Relaxed structures: Fddd TiSi2(001) on Pm-3m BaSnO3(110)

5 cells of TiSi2(001) on 4 of BaSnO3(110), with [3-10] along [001]; the film is strained by −0.2% and −2.0% in the plane and +0.8% along its normal. The learned potential PET-MAD placed the film on the substrate, for up to three pairs of terminations. DFT then relaxed up to 6 Å on each side of the interface, with the rest of the substrate held and the rest of the film rigid, and the same atoms of each slab alone.

The interface (28 Ba, 84 O, 60 Si, 28 Sn and 30 Ti atoms), relaxed in r2SCAN+rVV10:
230
Lattice="-8.2465 0 0 -4.1233 -11.6624 0 0 0 46.08" pbc="T T F"
O -10.307 -7.192 6.798
O -6.184 -7.192 6.798
O -6.184 -1.361 6.798
O -2.061 -1.361 6.798
Ba -8.245 -5.979 7.806
Ba -4.122 -5.979 7.806
Ba -8.245 -0.147 7.806
Ba -4.122 -0.147 7.806
O -8.245 -9.041 7.95
O -4.122 -9.041 7.95
O -8.245 -3.21 7.95
O -4.122 -3.21 7.95
Sn -10.307 -8.688 8.047
Sn -6.183 -8.688 8.047
Sn -6.183 -2.857 8.047
Sn -2.06 -2.857 8.047
O -10.308 -10.358 9.245
O -6.185 -10.358 9.245
O -6.185 -4.527 9.245
O -2.061 -4.527 9.245
O -10.312 -7.433 9.618
O -6.188 -7.433 9.618
O -6.188 -1.601 9.618
O -2.065 -1.601 9.618
O -8.247 -11.645 10.877
O -4.124 -11.645 10.877
Ba -8.249 -8.774 10.928
Ba -4.126 -8.774 10.928
Sn -10.309 -5.837 10.881
O -8.247 -5.814 10.877
Sn -6.185 -5.837 10.881
O -4.124 -5.814 10.877
Ba -8.249 -2.942 10.928
Ba -4.126 -2.942 10.928
Sn -6.185 -0.006 10.881
Sn -2.062 -0.006 10.881
O -10.308 -10.205 12.35
O -6.185 -10.205 12.35
O -10.308 -7.289 12.35
O -6.185 -7.289 12.35
O -6.185 -4.373 12.35
O -2.062 -4.373 12.35
O -6.185 -1.458 12.35
O -2.062 -1.458 12.35
Sn -10.308 -8.747 13.808
O -8.246 -8.747 13.808
Sn -6.185 -8.747 13.808
O -4.123 -8.747 13.808
Ba -8.247 -5.831 13.808
Ba -4.123 -5.831 13.808
O -8.247 -2.916 13.808
Sn -6.185 -2.916 13.808
O -4.123 -2.916 13.808
Sn -2.062 -2.916 13.808
Ba -4.123 0 13.808
Ba 0 0 13.808
O -10.308 -10.205 15.266
O -6.185 -10.205 15.266
O -10.308 -7.289 15.266
O -6.185 -7.289 15.266
O -6.185 -4.373 15.266
O -2.062 -4.373 15.266
O -6.185 -1.458 15.266
O -2.062 -1.458 15.266
Ba -8.246 -8.747 16.723
Ba -4.123 -8.747 16.723
O -8.247 -5.831 16.723
Sn -6.185 -5.831 16.723
O -4.123 -5.831 16.723
Sn -2.062 -5.831 16.723
Ba -8.247 -2.916 16.723
Ba -4.123 -2.916 16.723
Sn -6.185 0 16.723
O -4.123 0 16.723
Sn -2.062 0 16.723
O 0 0 16.723
O -10.308 -10.205 18.181
O -6.185 -10.205 18.181
O -10.308 -7.289 18.181
O -6.185 -7.289 18.181
O -6.185 -4.373 18.181
O -2.062 -4.373 18.181
O -6.185 -1.458 18.181
O -2.062 -1.458 18.181
Sn -10.308 -8.747 19.639
O -8.246 -8.747 19.639
Sn -6.185 -8.747 19.639
O -4.123 -8.747 19.639
Ba -8.247 -5.831 19.639
Ba -4.123 -5.831 19.639
O -8.247 -2.916 19.639
Sn -6.185 -2.916 19.639
O -4.123 -2.916 19.639
Sn -2.062 -2.916 19.639
Ba -4.123 0 19.639
Ba 0 0 19.639
O -10.308 -10.205 21.097
O -6.185 -10.205 21.097
O -10.308 -7.289 21.097
O -6.185 -7.289 21.097
O -6.185 -4.373 21.097
O -2.062 -4.373 21.097
O -6.185 -1.458 21.097
O -2.062 -1.458 21.097
O -4.127 -11.649 22.547
Sn -10.302 -5.838 22.522
O -8.234 -5.827 22.549
O -4.132 -5.837 22.526
Ba -4.125 -2.911 22.546
Sn -6.189 -0.003 22.546
Sn -2.063 0 22.549
Ba -8.248 -8.755 22.565
Ba -4.116 -8.759 22.557
Sn -6.185 -5.833 22.553
Ba -8.256 -2.914 22.572
O -4.125 -0.007 22.561
O -10.303 -10.205 23.947
O -2.041 -1.491 23.916
O -10.275 -7.289 23.951
O -6.182 -10.261 24.137
O -6.191 -7.257 24.108
O -2.064 -4.471 24.064
O -6.194 -4.417 24.074
O -6.234 -1.405 24.119
O -4.09 -2.885 25.249
O -8.309 -8.752 25.348
O -4.043 -8.733 25.334
Ba -4.051 -5.867 25.285
Ba -8.257 -11.653 25.39
Ba -4.123 -11.649 25.388
Sn -10.298 -8.755 25.433
Ba -8.265 -5.839 25.355
O -8.354 -2.992 25.359
Sn -2.101 -2.873 25.462
Sn -6.18 -8.738 25.6
Sn -6.196 -2.933 25.564
O -2.049 -1.145 26.66
O -10.31 -10.401 26.75
O -10.281 -7.094 26.777
O -5.192 -5.21 27.518
Si -2.743 -3.954 28.173
Ti -10.323 -10.798 28.535
Ti -10.231 -6.411 28.473
Ti -2.061 -1.435 28.465
Ti -6.199 -8.654 28.644
Si -8.698 -3.873 28.63
Ti -6.159 -3.887 28.594
Si -4.869 -6.338 28.721
Si -4.766 -1.578 28.71
Si -7.59 -1.518 28.744
Si -7.69 -10.927 28.812
Si -4.703 -10.831 28.818
Si -3.653 -8.561 28.839
Si -7.613 -6.374 28.806
Si -8.726 -8.646 28.901
Ti -10.316 -8.558 30.832
Si -8.92 -6.202 30.841
Si -3.438 -6.223 30.769
Si -7.58 -3.906 30.827
Si -4.756 -3.865 30.755
Ti -2.043 -3.892 30.767
Si -3.441 -1.599 30.8
Si -0.682 -1.541 30.807
Si -11.676 -10.917 30.869
Si -8.954 -10.886 30.86
Ti -6.188 -10.888 30.87
Si -7.525 -8.572 30.921
Si -4.846 -8.538 30.898
Ti -6.187 -6.222 30.866
Ti -6.192 -1.558 30.856
Si -5.512 -2.791 32.945
Si -9.658 -9.743 32.982
Si -6.858 -9.717 33.01
Ti -4.133 -9.723 32.997
Ti -8.262 -7.386 32.996
Si -5.537 -7.407 33.006
Si -2.734 -7.353 32.967
Si -9.666 -5.071 32.966
Ti -4.13 -5.066 32.963
Si -6.855 -5.021 32.988
Ti -8.251 -2.73 32.975
Si -2.723 -2.71 32.964
Si -6.852 -0.383 32.997
Ti -4.127 -0.416 32.975
Si -1.407 -0.439 32.982
Si -5.54 -9.754 35.108
Si -10.972 -9.699 35.106
Ti -8.256 -9.727 35.09
Si -9.663 -7.422 35.108
Si -6.849 -7.366 35.106
Ti -4.133 -7.394 35.09
Ti -8.256 -5.062 35.09
Si -5.54 -5.089 35.108
Si -2.726 -5.034 35.106
Si -1.416 -2.757 35.108
Si -6.849 -2.701 35.106
Ti -4.133 -2.729 35.09
Ti -8.256 -0.397 35.09
Si -5.54 -0.424 35.108
Si -2.726 -0.369 35.106
Si -7.574 -10.919 37.217
Si -4.814 -10.861 37.217
Si -3.45 -8.587 37.217
Si -8.937 -8.529 37.217
Si -7.574 -6.255 37.217
Si -4.814 -6.197 37.217
Si -8.937 -3.864 37.217
Si -3.45 -3.922 37.217
Si -7.574 -1.59 37.217
Si -4.814 -1.532 37.217
Ti -10.319 -10.892 37.254
Ti -6.196 -8.56 37.254
Ti -10.319 -6.227 37.254
Ti -6.196 -3.895 37.254
Ti -2.072 -1.562 37.254
Si -11.805 -10.902 39.336
Si -8.83 -10.878 39.332
Si -7.682 -8.57 39.336
Si -4.706 -8.546 39.332
Si -8.83 -6.213 39.332
Si -3.558 -6.237 39.336
Si -7.682 -3.905 39.336
Si -4.706 -3.881 39.332
Si -3.558 -1.572 39.336
Si -0.583 -1.548 39.332
Ti -6.194 -10.89 39.356
Ti -10.317 -8.557 39.356
Ti -6.194 -6.225 39.356
Ti -2.07 -3.892 39.356
Ti -6.193 -1.56 39.356

The strained slab of Fddd TiSi2(001) alone (60 Si and 30 Ti atoms), relaxed in r2SCAN+rVV10:
90
Lattice="-8.2465 0 0 -4.1233 -11.6624 0 0 0 24" pbc="T T F"
Ti -10.32 -10.901 6.66
Si -7.679 -10.922 6.673
Si -4.715 -10.882 6.674
Ti -6.197 -8.569 6.66
Si -3.555 -8.589 6.673
Si -8.838 -8.549 6.674
Si -7.679 -6.257 6.673
Ti -10.32 -6.236 6.66
Si -4.715 -6.217 6.674
Si -8.838 -3.885 6.674
Ti -6.197 -3.904 6.66
Si -3.556 -3.925 6.673
Si -7.679 -1.592 6.673
Si -4.715 -1.552 6.674
Ti -2.074 -1.572 6.66
Si -11.718 -10.932 8.804
Si -8.922 -10.873 8.804
Ti -6.197 -10.903 8.762
Ti -10.32 -8.57 8.762
Si -7.595 -8.599 8.804
Si -4.799 -8.541 8.804
Si -3.471 -6.267 8.804
Si -8.922 -6.208 8.804
Ti -6.197 -6.238 8.762
Si -7.595 -3.934 8.804
Si -4.799 -3.876 8.804
Ti -2.074 -3.905 8.762
Ti -6.197 -1.573 8.762
Si -3.471 -1.602 8.804
Si -0.676 -1.544 8.804
Si -9.668 -9.761 10.932
Si -6.849 -9.712 10.933
Ti -4.135 -9.737 10.943
Ti -8.258 -7.404 10.943
Si -5.545 -7.429 10.932
Si -2.725 -7.379 10.933
Si -9.668 -5.097 10.932
Ti -4.135 -5.072 10.943
Si -6.849 -5.047 10.933
Si -5.545 -2.764 10.932
Ti -8.258 -2.739 10.943
Si -2.725 -2.715 10.933
Si -6.848 -0.382 10.933
Ti -4.135 -0.407 10.943
Si -1.422 -0.432 10.932
Ti -8.258 -9.738 13.041
Ti -4.135 -7.405 13.041
Ti -8.258 -5.073 13.041
Ti -4.135 -2.74 13.041
Ti -8.258 -0.408 13.041
Si -5.542 -9.765 13.059
Si -10.975 -9.709 13.057
Si -9.665 -7.432 13.059
Si -6.851 -7.377 13.057
Si -5.542 -5.1 13.059
Si -2.728 -5.044 13.057
Si -1.419 -2.767 13.059
Si -6.851 -2.712 13.057
Si -5.542 -0.435 13.059
Si -2.728 -0.379 13.057
Ti -10.321 -10.903 15.204
Si -7.576 -10.93 15.168
Si -4.816 -10.872 15.168
Ti -6.198 -8.57 15.204
Si -3.452 -8.598 15.168
Si -8.939 -8.54 15.168
Si -7.576 -6.265 15.168
Ti -10.321 -6.238 15.204
Si -4.816 -6.207 15.168
Si -8.939 -3.875 15.168
Ti -6.198 -3.906 15.204
Si -3.452 -3.933 15.168
Si -7.576 -1.6 15.168
Ti -2.075 -1.573 15.204
Si -4.816 -1.542 15.168
Si -11.807 -10.913 17.287
Si -8.832 -10.889 17.283
Ti -6.196 -10.9 17.307
Ti -10.319 -8.568 17.307
Si -7.684 -8.581 17.287
Si -4.708 -8.556 17.283
Si -8.832 -6.224 17.283
Ti -6.196 -6.236 17.307
Si -3.561 -6.248 17.287
Si -7.684 -3.916 17.287
Si -4.708 -3.891 17.283
Ti -2.072 -3.903 17.307
Ti -6.196 -1.571 17.307
Si -3.561 -1.583 17.287
Si -0.585 -1.559 17.283
